Relaxed crystal structures

ZrNb2N4 (Cmcm), relaxed in r2SCAN:
{"group": "Cmcm", "cell": {"a": 3.034, "b": 10.075, "c": 10.287}, "sites": [["Zr", "4c", 0, 0.1233, 0.25], ["Nb", "8f", 0, 0.3718, 0.0709], ["N", "4a", 0, 0, 0], ["N", "4c", 0, 0.4629, 0.25], ["N", "8f", 0, 0.2744, 0.6201]]}

TiTa2N4 (Cmcm), relaxed in r2SCAN:
{"group": "Cmcm", "cell": {"a": 2.971, "b": 9.995, "c": 9.967}, "sites": [["Ti", "4c", 0, 0.1374, 0.25], ["Ta", "8f", 0, 0.3727, 0.084], ["N", "4a", 0, 0, 0], ["N", "4c", 0, 0.4871, 0.25], ["N", "8f", 0, 0.2711, 0.6199]]}

Zr3TiTa8N16 (Amm2), no spin, relaxed in r2SCAN:
{"group": "Amm2", "cell": {"a": 20.323, "b": 3.013, "c": 10.079}, "sites": [["Ti", "2a", 0, 0, 0.1347], ["Zr", "4c", 0.2425, 0, 0.8748], ["Zr", "2b", 0.5, 0, 0.1256], ["Ta", "4c", 0.0795, 0, 0.3641], ["Ta", "4c", 0.1591, 0, 0.6213], ["Ta", "4c", 0.3388, 0, 0.632], ["Ta", "4c", 0.4093, 0, 0.3754], ["N", "2a", 0, 0, 0.4831], ["N", "4c", 0.0642, 0, 0.7204], ["N", "4c", 0.1263, 0, -0.0132], ["N", "4c", 0.1801, 0, 0.2653], ["N", "4c", 0.2486, 0, 0.5372], ["N", "4c", 0.3129, 0, 0.277], ["N", "4c", 0.3756, 0, 0.0052], ["N", "4c", 0.4337, 0, 0.7289], ["N", "2b", 0.5, 0, 0.4641]]}

TiNb2N4 (Cmcm), relaxed in r2SCAN:
{"group": "Cmcm", "cell": {"a": 2.963, "b": 10.026, "c": 9.984}, "sites": [["Ti", "4c", 0, 0.1355, 0.25], ["Nb", "8f", 0, 0.3725, 0.0832], ["N", "4a", 0, 0, 0], ["N", "4c", 0, 0.4874, 0.25], ["N", "8f", 0, 0.2719, 0.6219]]}
